Relaxed point defects in MgSnCu2Se4 (I-42m)

Each is one defect in a periodic cell, named by the atoms that it adds and removes. Nearby atoms may have rearranged, and its site needn't be the most stable one. Unless it was free, the lattice is the bulk crystal's, which may come from another functional.

Cu in place of one Se atom (Cu13Mg6Se23Sn6, charge -1), relaxed in r2SCAN+rVV10:
48
Lattice="2.8867 -8.66 -5.6858 2.8867 8.66 -5.6858 8.66 -2.8867 5.6858" pbc="T T T"
Cu 5.727 -2.985 -8.509
Cu 8.777 -0.271 -8.495
Cu 5.458 3.007 -8.396
Se 7.121 -1.418 -7.332
Se 4.225 1.382 -7.271
Se 4.332 -4.402 -7.196
Mg 8.725 -2.824 -5.833
Sn 5.726 0.004 -5.65
Mg 8.634 2.842 -5.628
Sn 5.602 -5.971 -5.536
Mg 3.16 -8.41 -5.2
Se 7.262 -4.285 -4.394
Se 10.121 -1.41 -4.219
Se 4.348 4.357 -4.167
Se 13.03 -4.328 -4.072
Se 4.274 -1.464 -4.104
Se 7.167 1.436 -4.065
Cu 4.817 -6.729 -3.228
Cu 8.597 -5.752 -3.038
Cu 5.825 -2.953 -3.013
Cu 11.453 -2.947 -2.919
Cu 8.677 -0.034 -2.862
Cu 2.838 -0.012 -2.8
Cu 5.713 2.925 -2.797
Se 4.543 -4.664 -1.851
Se 6.936 -7.037 -1.826
Se 10.049 -4.407 -1.619
Se 7.188 -1.491 -1.618
Se 10.099 1.454 -1.586
Se 7.282 4.33 -1.626
Se 4.287 1.447 -1.526
Se 10.38 -10.29 -1.416
Se 1.249 -1.179 -1.422
Sn 8.664 -8.641 -0.275
Sn 2.886 -2.922 -0.285
Sn 8.669 -2.901 -0.062
Mg 11.534 -5.804 -0.027
Mg 5.779 -0.004 -0.033
Mg 11.534 0.048 0.008
Sn 8.685 2.911 0.01
Se 10.019 -7.145 1.533
Se 7.224 -4.325 1.509
Se 4.403 -1.531 1.496
Se 10.109 -1.454 1.498
Se 7.239 1.407 1.561
Cu 8.674 -5.661 2.929
Cu 5.907 -2.84 2.898
Cu 8.662 -0.058 2.87

Cu in place of one Se atom (Cu13Mg6Se23Sn6, charge -3), relaxed in r2SCAN+rVV10:
48
Lattice="2.8867 -8.66 -5.6858 2.8867 8.66 -5.6858 8.66 -2.8867 5.6858" pbc="T T T"
Cu 8.378 -0.303 -8.794
Cu 5.717 -2.904 -8.642
Cu 5.391 2.827 -8.47
Se 4.332 -4.291 -7.276
Se 7.133 -1.568 -7.214
Se 4.162 1.34 -7.153
Mg 8.829 -2.816 -5.773
Mg 2.919 -2.927 -5.68
Sn 5.762 -0.048 -5.647
Sn 5.671 -5.824 -5.53
Mg 3.336 -8.363 -4.949
Se 7.438 -4.228 -4.296
Se 12.974 -4.269 -4.15
Se 10.176 -1.352 -4.203
Se 4.363 4.396 -4.223
Se 7.216 1.456 -4.13
Se 4.294 -1.471 -4.05
Cu 4.686 -6.761 -3.329
Cu 5.886 -2.958 -2.982
Cu 8.572 -5.825 -2.905
Cu 11.436 -2.943 -2.89
Cu 8.685 -0.004 -2.859
Cu 5.745 2.953 -2.893
Cu 2.866 0.009 -2.752
Se 6.882 -7.25 -1.884
Se 4.541 -4.72 -1.95
Se 10.059 -4.427 -1.562
Se 7.192 -1.448 -1.578
Se 4.363 1.491 -1.558
Se 10.112 1.473 -1.566
Se 7.302 4.331 -1.641
Se 1.196 -1.101 -1.414
Se 10.442 -10.324 -1.345
Sn 2.885 -2.909 -0.414
Sn 8.724 -8.615 -0.304
Mg 5.793 -5.856 -0.082
Sn 8.674 -2.886 -0.033
Mg 5.693 -0.018 -0.003
Mg 11.517 0.057 0.05
Sn 8.641 2.886 0.038
Se 7.177 -4.329 1.478
Se 4.314 -1.562 1.501
Se 10.1 -1.443 1.543
Se 10.048 -7.144 1.565
Se 7.195 1.351 1.587
Cu 8.677 -5.617 2.919
Cu 5.923 -2.785 2.92
Cu 8.647 -0.053 2.936

Cu in place of one Se atom (Cu13Mg6Se23Sn6, charge -2, atomic moments summing to 0.6 μB), relaxed in r2SCAN+rVV10:
48
Lattice="2.8867 -8.66 -5.6858 2.8867 8.66 -5.6858 8.66 -2.8867 5.6858" pbc="T T T"
Mg 6.181 0.273 -10.691
Cu 8.545 -0.284 -8.718
Cu 5.727 -2.967 -8.573
Cu 5.408 2.942 -8.424
Se 7.124 -1.496 -7.278
Se 4.336 -4.355 -7.224
Se 4.188 1.359 -7.219
Mg 8.779 -2.815 -5.807
Mg 2.896 -2.918 -5.693
Sn 5.743 -0.021 -5.652
Mg 8.664 2.819 -5.707
Sn 5.657 -5.896 -5.53
Se 7.35 -4.246 -4.345
Se 10.152 -1.375 -4.22
Se 4.367 4.375 -4.205
Se 13 -4.32 -4.1
Se 4.283 -1.462 -4.073
Se 7.194 1.448 -4.103
Cu 4.713 -6.755 -3.295
Cu 8.572 -5.79 -2.964
Cu 5.849 -2.954 -2.991
Cu 11.438 -2.951 -2.92
Cu 8.683 -0.017 -2.865
Cu 2.846 0.004 -2.766
Cu 5.737 2.943 -2.842
Se 6.905 -7.164 -1.86
Se 4.541 -4.707 -1.911
Se 10.051 -4.412 -1.591
Se 7.195 -1.468 -1.598
Se 10.109 1.467 -1.579
Se 7.298 4.329 -1.626
Se 4.332 1.473 -1.541
Se 1.208 -1.12 -1.403
Se 10.438 -10.327 -1.349
Sn 2.882 -2.916 -0.375
Sn 8.704 -8.639 -0.305
Sn 8.672 -2.889 -0.047
Mg 5.742 -0.01 -0.014
Mg 11.529 0.052 0.025
Sn 8.666 2.891 0.027
Se 10.013 -7.132 1.54
Se 7.188 -4.313 1.493
Se 4.362 -1.56 1.484
Se 10.106 -1.446 1.52
Se 7.22 1.383 1.587
Cu 8.668 -5.618 2.921
Cu 5.921 -2.799 2.931
Cu 8.655 -0.069 2.916

Cu in place of one Mg atom (Cu13Mg5Se24Sn6, charge -1), relaxed in r2SCAN+rVV10:
48
Lattice="2.8867 -8.66 -5.6858 2.8867 8.66 -5.6858 8.66 -2.8867 5.6858" pbc="T T T"
Cu 5.737 -2.857 -8.546
Se 4.333 -4.335 -7.251
Se 7.217 -1.442 -7.253
Se 4.319 1.439 -7.247
Sn 5.716 -5.82 -5.657
Mg 8.657 -2.899 -5.697
Cu 14.418 -2.893 -5.678
Sn 5.765 -0.012 -5.686
Mg 2.89 2.901 -5.689
Se 4.232 -7.301 -4.197
Se 13.075 -4.257 -4.19
Se 7.199 -4.341 -4.137
Se 4.31 -1.44 -4.11
Se 10.106 -1.447 -4.139
Se 7.212 1.449 -4.127
Se 4.33 4.35 -4.129
Cu 5.743 -8.623 -2.885
Cu 2.9 -5.812 -2.875
Cu 11.582 -2.919 -2.891
Cu 8.662 0 -2.851
Cu 8.646 -5.776 -2.843
Cu 5.764 -2.897 -2.84
Cu 2.837 -0.034 -2.802
Cu 5.767 2.896 -2.841
Se 7.216 -7.237 -1.566
Se 4.304 -4.34 -1.569
Se 10.116 -4.332 -1.578
Se 7.218 -1.449 -1.559
Se 4.32 1.439 -1.557
Se 10.103 1.451 -1.564
Se 7.234 4.328 -1.563
Se 10.19 -10.189 -1.499
Se 1.349 -1.367 -1.486
Sn 8.709 -8.701 -0.036
Mg 5.775 -5.773 -0.021
Mg 11.546 -5.789 -0.004
Sn 8.674 -2.895 -0.002
Sn 2.859 -2.839 -0.026
Mg 5.774 0.007 0.007
Sn 8.704 2.925 0.035
Se 10.095 -7.215 1.564
Se 7.214 -4.328 1.553
Se 4.332 -1.442 1.563
Se 10.107 -1.438 1.561
Se 7.228 1.449 1.567
Cu 8.691 -5.744 2.859
Cu 5.801 -2.848 2.858
Cu 8.633 -0.029 2.868

Cu in place of one Sn atom (Cu13Mg6Se24Sn5, charge -3), relaxed in r2SCAN+rVV10:
48
Lattice="2.8867 -8.66 -5.6858 2.8867 8.66 -5.6858 8.66 -2.8867 5.6858" pbc="T T T"
Mg 5.772 -0.001 -11.285
Cu 5.838 -2.843 -8.466
Cu 8.622 -0.067 -8.477
Cu 5.693 2.878 -8.453
Se 4.324 -4.315 -7.252
Se 7.133 -1.353 -7.165
Se 4.428 1.357 -7.155
Mg 8.569 -2.793 -5.768
Mg 2.983 2.788 -5.755
Sn 5.772 -5.782 -5.69
Mg 2.977 -2.783 -5.65
Cu 5.774 -0.012 -5.67
Sn 11.54 0.016 -5.659
Sn 5.78 5.734 -5.679
Mg 8.56 2.772 -5.634
Se 4.399 -1.361 -4.209
Se 7.128 1.344 -4.209
Se 4.333 -7.186 -4.073
Se 7.215 -4.308 -4.141
Se 12.973 -4.331 -4.056
Se 10.085 -1.451 -4.138
Se 4.311 4.321 -4.121
Cu 8.648 -5.762 -2.858
Cu 5.702 -2.843 -2.908
Cu 2.919 -0.067 -2.891
Cu 8.606 0.039 -2.906
Cu 5.84 2.851 -2.927
Cu 11.585 -2.793 -2.787
Cu 11.55 2.869 -2.818
Cu 8.649 5.76 -2.838
Se 7.218 -7.22 -1.573
Se 4.351 -4.341 -1.557
Se 10.108 -4.325 -1.574
Se 7.229 -1.476 -1.606
Se 4.319 1.454 -1.613
Se 10.115 -10.12 -1.536
Se 1.43 -1.428 -1.514
Se 10.113 1.387 -1.548
Se 7.181 4.334 -1.547
Mg 5.779 -0.003 -0.088
Sn 8.65 -2.904 0.008
Sn 8.693 2.904 -0.019
Se 10.139 -7.176 1.534
Se 4.351 -1.422 1.526
Se 7.2 1.436 1.52
Se 7.186 -4.379 1.556
Se 10.11 -1.448 1.564
Cu 8.663 0 2.834

Cu in place of one Sn atom (Cu13Mg6Se24Sn5, charge -2, atomic moments summing to 0.9 μB), relaxed in r2SCAN+rVV10:
48
Lattice="2.8867 -8.66 -5.6858 2.8867 8.66 -5.6858 8.66 -2.8867 5.6858" pbc="T T T"
Mg 5.773 0.002 -11.299
Cu 5.839 -2.838 -8.481
Cu 8.61 -0.063 -8.489
Cu 5.696 2.873 -8.464
Se 4.329 -4.318 -7.257
Se 7.109 -1.332 -7.177
Se 4.445 1.341 -7.177
Sn 5.778 -5.774 -5.701
Mg 2.968 -2.8 -5.651
Mg 8.563 -2.782 -5.747
Cu 5.768 -0.005 -5.673
Mg 2.987 2.782 -5.739
Sn 5.778 5.749 -5.675
Mg 8.577 2.791 -5.633
Se 4.404 -1.367 -4.216
Se 7.137 1.351 -4.21
Se 4.34 -7.176 -4.091
Se 7.204 -4.308 -4.141
Se 12.964 -4.342 -4.083
Se 10.095 -1.439 -4.13
Se 4.322 4.322 -4.114
Cu 8.642 -5.761 -2.861
Cu 5.697 -2.853 -2.899
Cu 2.924 -0.072 -2.884
Cu 8.608 0.036 -2.897
Cu 5.844 2.853 -2.913
Cu 11.591 -2.803 -2.794
Cu 11.549 2.868 -2.817
Cu 8.652 5.756 -2.838
Se 7.216 -7.222 -1.57
Se 10.104 -4.327 -1.573
Se 7.221 -1.476 -1.594
Se 4.321 1.452 -1.606
Se 10.113 -10.116 -1.541
Se 4.34 -4.337 -1.549
Se 1.433 -1.433 -1.519
Se 10.116 1.39 -1.545
Se 7.182 4.34 -1.54
Mg 5.772 -0.004 -0.07
Sn 8.66 -8.643 0.017
Sn 8.651 -2.903 0.003
Sn 8.677 2.89 -0.019
Se 10.132 -7.187 1.544
Se 4.342 -1.425 1.546
Se 7.201 1.437 1.531
Se 7.201 -4.366 1.56
Se 10.113 -1.463 1.561
Cu 8.668 -0.004 2.83

Mg in place of one Se atom (Cu12Mg7Se23Sn6, charge +2), loosely relaxed in r2SCAN+rVV10:
48
Lattice="2.8867 -8.66 -5.6858 2.8867 8.66 -5.6858 8.66 -2.8867 5.6858" pbc="T T T"
Mg 6.671 0.94 -9.077
Cu 5.733 -2.97 -8.56
Cu 9.002 -0.238 -8.193
Cu 5.486 3.245 -8.181
Se 7.122 -1.344 -7.37
Se 4.392 1.348 -7.372
Se 4.407 -4.389 -7.15
Mg 2.945 -2.861 -5.767
Mg 8.582 -2.946 -5.751
Sn 11.529 -0.018 -5.655
Sn 5.788 0.021 -5.553
Mg 8.678 2.917 -5.554
Sn 5.768 5.755 -5.622
Sn 5.466 -6.061 -5.385
Se 7.121 -4.372 -4.221
Se 13.038 -4.348 -4.228
Se 10.036 -1.464 -4.157
Se 4.331 -1.444 -4.106
Se 4.335 4.28 -4.096
Se 7.195 1.499 -4.009
Cu 11.501 -2.955 -2.986
Cu 8.604 -5.699 -2.92
Cu 5.813 -2.899 -2.889
Cu 2.999 0.11 -2.866
Cu 8.67 0.007 -2.831
Cu 5.734 2.917 -2.684
Se 10.19 -9.954 -1.561
Se 10.11 -4.337 -1.606
Se 7.232 -1.456 -1.573
Se 1.611 -1.389 -1.566
Se 10.109 1.488 -1.57
Se 7.295 4.359 -1.555
Se 7.243 -7.116 -1.501
Se 4.407 -4.304 -1.509
Se 4.258 1.515 -1.424
Mg 10.783 4.989 -0.953
Mg 5.779 0.017 -0.067
Mg 11.58 0.02 -0.071
Sn 8.734 -2.84 -0.029
Sn 8.549 2.771 0.063
Se 10.108 -7.156 1.515
Se 4.384 -1.445 1.546
Se 10.181 -1.404 1.532
Se 7.3 -4.26 1.612
Se 7.152 1.399 1.632
Cu 8.798 0.086 2.788
Cu 8.748 -5.725 2.923
Cu 5.856 -2.798 2.907

Mg in place of one Se atom (Cu12Mg7Se23Sn6, charge -2), relaxed in r2SCAN+rVV10:
48
Lattice="2.8867 -8.66 -5.6858 2.8867 8.66 -5.6858 8.66 -2.8867 5.6858" pbc="T T T"
Cu 5.74 -2.897 -8.667
Cu 5.295 2.973 -8.311
Cu 8.956 -0.49 -8.233
Se 4.382 -4.312 -7.279
Se 7.128 -1.522 -7.237
Se 4.141 1.348 -7.113
Mg 8.792 -2.846 -5.792
Mg 2.945 -2.923 -5.727
Mg 8.664 2.819 -5.68
Sn 5.708 -5.889 -5.58
Sn 5.73 -0.047 -5.574
Mg 2.858 2.995 -5.618
Mg 3.004 -8.386 -5.303
Se 7.402 -4.258 -4.31
Se 10.124 -1.403 -4.16
Se 4.398 4.452 -4.25
Se 12.964 -4.268 -4.149
Se 7.206 1.454 -4.083
Se 4.275 -1.516 -4.024
Mg 4.526 -7.164 -3.188
Cu 8.621 -5.796 -2.957
Cu 5.852 -3.019 -2.976
Cu 11.452 -2.939 -2.875
Cu 5.752 3.01 -2.9
Cu 2.859 0.03 -2.801
Cu 8.668 -0.007 -2.832
Se 4.559 -4.834 -1.94
Se 7.126 -7.215 -1.67
Se 7.302 4.361 -1.66
Se 10.067 -4.422 -1.57
Se 7.184 -1.494 -1.615
Se 4.365 1.505 -1.637
Se 10.105 1.477 -1.58
Se 10.285 -10.169 -1.514
Se 1.167 -1.081 -1.51
Sn 2.881 -2.845 -0.474
Sn 8.736 -8.655 -0.095
Sn 8.674 -2.883 -0.052
Mg 5.733 0.021 -0.095
Sn 8.635 2.902 0.015
Se 4.352 -1.494 1.415
Se 7.172 -4.297 1.475
Se 10.094 -1.429 1.513
Se 7.185 1.369 1.526
Se 10.053 -7.087 1.57
Cu 5.85 -2.767 2.823
Cu 8.689 0.021 2.844
Cu 8.631 -5.611 2.895

Mg in place of one Se atom (Cu12Mg7Se23Sn6, charge -1, atomic moments summing to 0.4 μB), loosely relaxed in r2SCAN+rVV10:
48
Lattice="2.8867 -8.66 -5.6858 2.8867 8.66 -5.6858 8.66 -2.8867 5.6858" pbc="T T T"
Mg 5.812 0.174 -11.067
Cu 5.758 -2.928 -8.612
Cu 5.322 3.03 -8.275
Cu 9.079 -0.488 -8.162
Se 7.128 -1.413 -7.306
Se 4.392 -4.343 -7.237
Se 4.173 1.35 -7.172
Mg 8.728 -2.838 -5.818
Mg 2.931 -2.92 -5.726
Sn 5.668 -5.961 -5.588
Sn 5.718 -0.021 -5.569
Mg 8.662 2.841 -5.64
Mg 2.868 2.984 -5.64
Se 7.325 -4.298 -4.364
Se 10.101 -1.415 -4.175
Se 4.389 4.439 -4.233
Se 12.944 -4.333 -4.105
Se 7.2 1.454 -4.067
Se 4.271 -1.505 -4.037
Mg 4.614 -7.167 -3.119
Cu 8.635 -5.763 -3.008
Cu 5.83 -3.024 -3.002
Cu 11.434 -2.941 -2.885
Cu 5.749 3.004 -2.883
Cu 2.86 0.042 -2.816
Cu 8.656 -0.025 -2.829
Se 4.578 -4.842 -1.937
Se 7.148 -7.147 -1.662
Se 7.288 4.375 -1.652
Se 10.058 -4.414 -1.576
Se 7.176 -1.519 -1.63
Se 4.354 1.502 -1.622
Se 10.098 1.47 -1.589
Se 10.273 -10.146 -1.511
Se 1.202 -1.114 -1.518
Sn 2.902 -2.863 -0.429
Sn 8.712 -8.654 -0.091
Mg 5.768 0.028 -0.101
Sn 8.671 -2.882 -0.049
Sn 8.644 2.913 -0.019
Se 4.367 -1.463 1.417
Se 7.173 -4.276 1.503
Se 10.099 -1.423 1.507
Se 7.222 1.404 1.514
Se 10.043 -7.101 1.566
Cu 5.829 -2.753 2.838
Cu 8.701 0.03 2.84
Cu 8.627 -5.625 2.893

Mg in place of one Cu atom (Cu11Mg7Se24Sn6, charge +1), loosely relaxed in r2SCAN+rVV10:
48
Lattice="2.8867 -8.66 -5.6858 2.8867 8.66 -5.6858 8.66 -2.8867 5.6858" pbc="T T T"
Cu 5.758 -2.886 -8.542
Cu 8.673 -0.024 -8.489
Se 4.321 -4.336 -7.272
Se 7.211 -1.461 -7.255
Se 4.264 1.378 -7.167
Sn 5.811 -5.744 -5.731
Mg 8.665 -2.895 -5.685
Sn 11.507 -0.042 -5.733
Sn 5.817 -0.041 -5.634
Mg 8.703 2.871 -5.627
Sn 5.759 5.805 -5.631
Se 4.382 -7.29 -4.217
Se 7.213 -4.331 -4.117
Se 12.998 -4.325 -4.141
Se 4.316 -1.448 -4.119
Se 10.087 -1.428 -4.113
Se 7.219 1.451 -4.095
Se 4.335 4.326 -4.098
Cu 11.524 -2.907 -2.896
Cu 5.812 -2.848 -2.877
Mg 2.889 -5.777 -2.845
Cu 8.644 -5.782 -2.848
Cu 2.886 0.005 -2.846
Cu 8.657 0.015 -2.822
Cu 5.779 2.889 -2.825
Cu 11.524 2.893 -2.805
Cu 8.649 5.766 -2.839
Se 10.101 -10.101 -1.591
Se 7.202 -7.207 -1.561
Se 10.077 -4.321 -1.593
Se 1.474 -1.472 -1.589
Se 7.224 -1.434 -1.554
Se 4.333 1.433 -1.573
Se 7.221 4.331 -1.557
Se 4.409 -4.274 -1.485
Se 10.109 1.436 -1.543
Mg 11.562 -5.728 -0.067
Sn 8.658 -2.889 0.002
Mg 5.773 -0.001 -0.001
Sn 8.65 2.881 0.006
Mg 11.508 0.012 0.058
Se 10.045 -7.151 1.475
Se 7.229 -4.315 1.588
Se 10.085 -1.457 1.587
Se 4.34 -1.437 1.581
Se 7.202 1.45 1.562
Cu 8.648 0.01 2.82
Mg 8.638 -2.933 5.608

Sn in place of one Se atom (Cu12Mg6Se23Sn7, charge -2), loosely relaxed in r2SCAN+rVV10:
48
Lattice="2.8867 -8.66 -5.6858 2.8867 8.66 -5.6858 8.66 -2.8867 5.6858" pbc="T T T"
Cu 5.744 -2.915 -8.668
Cu 5.261 2.78 -8.545
Cu 8.698 -0.246 -8.27
Se 4.387 -4.289 -7.229
Se 7.112 -1.582 -7.187
Se 4.128 1.313 -7.132
Mg 8.831 -2.8 -5.772
Sn 5.855 -5.792 -5.639
Mg 2.967 -2.899 -5.635
Mg 14.328 -2.754 -5.595
Sn 5.768 -0.03 -5.629
Mg 2.864 2.96 -5.612
Se 7.463 -4.263 -4.26
Se 7.266 1.481 -4.181
Se 4.381 4.427 -4.238
Se 12.921 -4.317 -4.134
Se 10.135 -1.364 -4.124
Se 4.342 -1.45 -4.017
Sn 4.423 -7.198 -3.715
Cu 5.836 -3.054 -2.972
Cu 5.797 2.969 -2.978
Cu 8.641 -5.816 -2.867
Cu 11.405 -2.964 -2.868
Cu 2.881 0.04 -2.767
Cu 8.603 -0.003 -2.809
Cu 11.489 3.101 -2.673
Se 4.419 -4.874 -2.136
Se 7.272 4.352 -1.658
Se 10.101 -10.057 -1.556
Se 7.241 -7.309 -1.599
Se 7.154 -1.511 -1.58
Se 4.424 1.514 -1.629
Se 10.085 1.462 -1.558
Se 10.073 -4.419 -1.503
Se 1.397 -1.262 -1.406
Mg 5.773 -5.798 -0.183
Sn 3.177 -2.909 -0.217
Sn 8.663 -2.88 0.002
Mg 5.738 0.02 -0.016
Sn 8.612 2.898 -0.016
Sn 8.772 -8.524 0.058
Se 7.155 -4.349 1.462
Se 7.232 1.415 1.546
Se 10.09 -1.436 1.586
Se 4.364 -1.34 1.609
Se 10.057 -6.974 1.696
Cu 5.809 -2.841 2.764
Cu 8.701 0.037 2.896

Sn in place of one Se atom (Cu12Mg6Se23Sn7, charge -1, atomic moments summing to 0.7 μB), relaxed in r2SCAN+rVV10:
48
Lattice="2.8867 -8.66 -5.6858 2.8867 8.66 -5.6858 8.66 -2.8867 5.6858" pbc="T T T"
Cu 5.755 -2.901 -8.664
Cu 5.255 2.875 -8.382
Cu 8.754 -0.216 -8.24
Se 4.397 -4.288 -7.248
Se 7.121 -1.54 -7.214
Se 4.122 1.311 -7.106
Mg 8.799 -2.826 -5.781
Mg 2.967 -2.896 -5.669
Sn 5.832 -5.792 -5.645
Mg 14.368 -2.862 -5.617
Sn 5.762 -0.033 -5.609
Mg 2.856 2.973 -5.599
Se 7.431 -4.269 -4.259
Se 4.398 4.442 -4.242
Se 12.915 -4.325 -4.132
Se 10.114 -1.389 -4.126
Se 7.241 1.466 -4.142
Se 4.33 -1.467 -4.025
Sn 4.364 -7.174 -3.698
Cu 5.826 -3.046 -2.966
Cu 5.791 2.986 -2.953
Cu 8.664 -5.799 -2.892
Cu 11.421 -2.953 -2.867
Cu 2.887 0.04 -2.785
Cu 8.605 -0.012 -2.802
Se 4.447 -4.847 -2.037
Se 7.283 4.369 -1.663
Se 7.291 -7.263 -1.557
Se 7.161 -1.519 -1.587
Se 4.405 1.518 -1.634
Se 10.087 1.45 -1.566
Se 10.166 -10.068 -1.544
Se 10.077 -4.409 -1.515
Se 1.389 -1.322 -1.497
Sn 3.138 -2.902 -0.241
Mg 5.788 -5.824 -0.092
Mg 5.756 0.032 -0.051
Sn 8.75 -8.626 0.041
Sn 8.669 -2.878 -0.001
Sn 8.62 2.897 -0.032
Se 7.137 -4.298 1.495
Se 7.231 1.414 1.531
Se 10.048 -7.06 1.614
Se 10.092 -1.436 1.58
Se 4.34 -1.318 1.57
Cu 5.799 -2.758 2.794
Cu 8.587 -5.622 2.914
Cu 8.713 0.051 2.87

Sn in place of one Cu atom (Cu11Mg6Se24Sn7, charge +3), loosely relaxed in r2SCAN+rVV10:
48
Lattice="2.8867 -8.66 -5.6858 2.8867 8.66 -5.6858 8.66 -2.8867 5.6858" pbc="T T T"
Cu 5.752 -2.902 -8.545
Sn 5.773 2.872 -8.508
Cu 8.706 -0.044 -8.449
Se 4.302 -4.345 -7.293
Se 7.212 -1.479 -7.266
Se 4.21 1.322 -7.16
Sn 5.86 -5.671 -5.782
Mg 2.95 -2.818 -5.771
Sn 11.468 -0.121 -5.772
Mg 8.676 -2.909 -5.684
Sn 5.882 -0.083 -5.594
Mg 8.737 2.824 -5.602
Sn 5.694 5.85 -5.574
Se 4.422 -7.316 -4.219
Se 7.235 -4.34 -4.097
Se 12.988 -4.342 -4.135
Se 4.306 -1.43 -4.11
Se 10.061 -1.425 -4.093
Se 7.196 1.479 -4.081
Se 4.338 4.305 -4.074
Cu 8.688 -5.78 -2.859
Cu 11.489 -2.935 -2.919
Cu 5.84 -2.827 -2.921
Cu 2.874 0.011 -2.847
Cu 8.623 0.026 -2.831
Cu 5.772 2.884 -2.775
Cu 11.494 2.921 -2.778
Cu 8.672 5.766 -2.815
Se 10.133 -10.085 -1.622
Se 7.239 -7.189 -1.57
Se 10.083 -4.325 -1.579
Se 1.469 -1.456 -1.595
Se 7.207 -1.431 -1.558
Se 4.314 1.42 -1.573
Se 10.084 1.435 -1.554
Se 7.229 4.337 -1.562
Se 4.454 -4.216 -1.484
Mg 11.462 5.692 -0.097
Sn 8.658 -2.872 -0.011
Mg 5.776 0.016 0.001
Sn 8.634 2.884 -0.001
Mg 11.463 0.07 0.079
Se 10.007 -7.137 1.482
Se 7.234 -4.308 1.571
Se 10.099 -1.473 1.566
Se 4.36 -1.432 1.593
Se 7.214 1.448 1.552
Cu 8.669 0.003 2.764

Sn in place of one Cu atom (Cu11Mg6Se24Sn7, charge +2, atomic moments summing to 0.7 μB), loosely relaxed in r2SCAN+rVV10:
48
Lattice="2.8867 -8.66 -5.6858 2.8867 8.66 -5.6858 8.66 -2.8867 5.6858" pbc="T T T"
Cu 5.75 -2.896 -8.548
Cu 8.687 -0.057 -8.451
Sn 5.774 2.868 -8.519
Se 4.312 -4.347 -7.291
Se 7.195 -1.474 -7.254
Se 4.137 1.26 -7.075
Sn 5.852 -5.719 -5.786
Sn 11.462 -0.059 -5.773
Mg 8.666 -2.898 -5.683
Sn 5.837 -0.083 -5.591
Mg 8.737 2.847 -5.568
Sn 5.745 5.85 -5.579
Se 4.479 -7.403 -4.313
Se 7.216 -4.342 -4.122
Se 12.998 -4.332 -4.147
Se 4.304 -1.471 -4.105
Se 10.08 -1.421 -4.114
Se 7.205 1.456 -4.081
Se 4.35 4.327 -4.083
Cu 8.64 -5.801 -2.867
Cu 11.487 -2.944 -2.928
Cu 5.856 -2.824 -2.898
Cu 2.898 0.004 -2.846
Cu 8.66 0.028 -2.832
Cu 5.791 2.901 -2.805
Cu 11.487 2.919 -2.77
Cu 8.667 5.777 -2.809
Se 10.114 -10.069 -1.601
Se 7.178 -7.184 -1.574
Se 10.047 -4.335 -1.611
Se 1.495 -1.483 -1.604
Se 7.24 -1.416 -1.556
Se 4.352 1.426 -1.597
Se 7.227 4.343 -1.557
Se 10.098 1.437 -1.531
Se 4.526 -4.167 -1.394
Mg 11.587 -5.698 -0.113
Mg 11.483 5.685 -0.135
Sn 8.664 -2.881 -0.005
Mg 5.779 0.007 -0.007
Sn 8.634 2.887 0.005
Mg 11.47 0.05 0.108
Se 9.941 -7.051 1.4
Se 7.236 -4.288 1.601
Se 10.087 -1.477 1.598
Se 4.372 -1.421 1.606
Se 7.203 1.449 1.556
Cu 8.658 0.009 2.783
